Relaxed structures: Ca2Ru2O7

One point defect at a time was put into Ca2Ru2O7: Ru vacancy (site 1 of 2); Ca interstitial. The perfect cell has 44 atoms. Its lattice was held, and the atoms relaxed.

Ca2Ru2O7 (Imma), spin-polarized, relaxed in r2SCAN:
{"group": "Imma", "cell": {"a": 7.151, "b": 10.094, "c": 7.352}, "sites": [["Ca", "4a", 0, 0, 0], ["Ca", "4d", 0.25, 0.25, 0.75], ["O", "4e", 0, 0.25, 0.1527], ["O", "8h", 0, 0.0948, 0.728], ["O", "16j", 0.2064, 0.1184, 0.4363], ["Ru", "4b", 0, 0, 0.5], ["Ru", "4c", 0.25, 0.25, 0.25]]}

A neutral Ru vacancy (site 1 of 2) in Ca2Ru2O7 (Imma), 44-atom cell, spin-polarized, relaxed in r2SCAN:
{"group": "P2/m", "cell": {"a": 7.352, "b": 7.151, "c": 10.094, "beta": 90.0}, "sites": [["Ca", "1a", 0, 0, 0], ["Ca", "1c", 0, 0, 0.5], ["Ca", "1e", 0.5, 0.5, 0], ["Ca", "1h", 0.5, 0.5, 0.5], ["Ca", "4o", 0.216, 0.2576, 0.7444], ["O", "2m", 0.1468, 0, 0.2567], ["O", "2m", 0.2474, 0, 0.8716], ["O", "2m", 0.2716, 0, 0.589], ["O", "2n", 0.2287, 0.5, 0.5937], ["O", "2n", 0.2318, 0.5, 0.9061], ["O", "2n", 0.3461, 0.5, 0.2699], ["O", "4o", 0.0601, 0.2974, 0.1217], ["O", "4o", 0.07, 0.2972, 0.381], ["O", "4o", 0.404, 0.2092, 0.1118], ["O", "4o", 0.4346, 0.2025, 0.3813], ["Ru", "1b", 0, 0.5, 0], ["Ru", "1f", 0, 0.5, 0.5], ["Ru", "1g", 0.5, 0, 0.5], ["Ru", "4o", 0.2624, 0.2449, 0.2446]]}

A neutral Ru vacancy (site 1 of 2) in Ca2Ru2O7 (Imma), 44-atom cell, spin-polarized, relaxed in PBEsol (doubtful):
{"group": "P2/m", "cell": {"a": 7.347, "b": 7.108, "c": 10.03, "beta": 90.0}, "sites": [["Ca", "1a", 0, 0, 0], ["Ca", "1c", 0, 0, 0.5], ["Ca", "1e", 0.5, 0.5, 0], ["Ca", "1h", 0.5, 0.5, 0.5], ["Ca", "4o", 0.2188, 0.2505, 0.7498], ["O", "2m", 0.1551, 0, 0.2604], ["O", "2m", 0.2295, 0, 0.8652], ["O", "2m", 0.2714, 0, 0.5838], ["O", "2n", 0.225, 0.5, 0.5907], ["O", "2n", 0.2305, 0.5, 0.9061], ["O", "2n", 0.3407, 0.5, 0.2795], ["O", "4o", 0.0642, 0.3027, 0.1223], ["O", "4o", 0.0712, 0.2971, 0.3831], ["O", "4o", 0.4094, 0.2199, 0.1137], ["O", "4o", 0.4381, 0.2013, 0.3817], ["Ru", "1b", 0, 0.5, 0], ["Ru", "1f", 0, 0.5, 0.5], ["Ru", "1g", 0.5, 0, 0.5], ["Ru", "4o", 0.2625, 0.2459, 0.2474]]}

A neutral Ca interstitial in Ca2Ru2O7 (Imma), 44-atom cell, spin-polarized, relaxed in r2SCAN (doubtful):
45
Lattice="7.1506 0 0 0 0 -7.3521 0 10.0941 0" pbc="T T T"
Ca 0.006 4.944 -7.334
Ca 3.581 2.44 -7.151
O 2.094 8.767 -6.996
O 5.069 8.767 -6.996
O 2.118 6.166 -6.78
O 5.045 6.166 -6.78
O 0.006 7.501 -6.156
O 3.581 0.806 -5.762
O 3.581 3.999 -5.622
Ru 1.782 7.556 -5.504
Ru 5.381 7.556 -5.504
O 0.006 1.034 -5.385
O 0.006 4.156 -5.277
Ca 1.65 2.598 -5.052
Ca 5.513 2.598 -5.052
O 3.581 7.598 -4.852
O 1.457 8.947 -4.241
O 5.706 8.947 -4.241
O 1.472 6.317 -4.045
O 5.69 6.317 -4.045
Ca 3.581 5.124 -3.698
Ru 0.006 10.065 -3.726
Ca 3.581 10.051 -3.746
Ru 0.006 5.159 -3.605
O 1.497 1.18 -3.27
O 5.666 1.18 -3.27
O 1.484 3.921 -3.173
O 5.679 3.921 -3.173
O 3.581 2.543 -2.614
O 0.006 9.139 -2.032
Ru 1.762 2.507 -1.906
Ru 5.401 2.507 -1.906
O 0.006 6.033 -1.896
Ca 1.753 7.571 -1.872
Ca 5.409 7.571 -1.872
O 3.581 8.993 -1.816
O 3.581 6.055 -1.674
O 0.006 2.457 -1.167
O 2.105 1.042 -0.645
O 5.057 1.042 -0.645
O 2.078 3.875 -0.515
O 5.085 3.875 -0.515
Ru 3.581 9.832 -0.114
Ca 0.006 0.085 -0.047
Ru 3.581 5.161 -0.007

A neutral Ca interstitial in Ca2Ru2O7 (Imma), 44-atom cell, spin-polarized, relaxed in PBEsol (doubtful):
45
Lattice="7.1081 0 0 0 0 -7.3468 0 10.0295 0" pbc="T T T"
Ca 0.006 4.906 -7.326
Ru 3.56 5.055 -7.299
Ca 3.56 2.349 -7.116
O 2.062 8.638 -7.076
O 5.058 8.638 -7.076
O 2.14 6.045 -6.648
O 4.981 6.045 -6.648
O 0.006 7.34 -6.025
O 3.56 0.664 -5.814
O 0.006 1.138 -5.465
O 3.56 3.879 -5.528
Ru 1.773 7.5 -5.51
Ru 5.347 7.5 -5.51
O 0.006 4.228 -5.248
Ca 1.61 2.69 -5.014
Ca 5.511 2.69 -5.014
O 3.56 7.65 -4.943
O 1.422 8.97 -4.377
O 5.698 8.97 -4.377
O 1.501 6.326 -3.971
O 5.619 6.326 -3.971
Ru 0.006 0.034 -3.806
Ca 3.56 10.012 -3.771
Ca 3.56 5.092 -3.64
Ru 0.006 5.168 -3.535
O 1.479 1.213 -3.308
O 5.641 1.213 -3.308
O 1.425 3.941 -3.077
O 5.695 3.941 -3.077
O 3.56 2.606 -2.525
O 0.006 9.117 -2.108
Ru 1.755 2.48 -1.897
Ru 5.366 2.48 -1.897
Ca 1.742 7.538 -1.894
Ca 5.379 7.538 -1.894
O 3.56 8.871 -1.914
O 0.006 6.071 -1.819
O 3.56 5.973 -1.607
O 0.006 2.369 -1.261
O 2.132 0.964 -0.726
O 4.989 0.964 -0.726
O 2.053 3.796 -0.44
O 5.068 3.796 -0.44
Ru 3.56 9.725 -0.192
Ca 0.006 0.092 -0.09
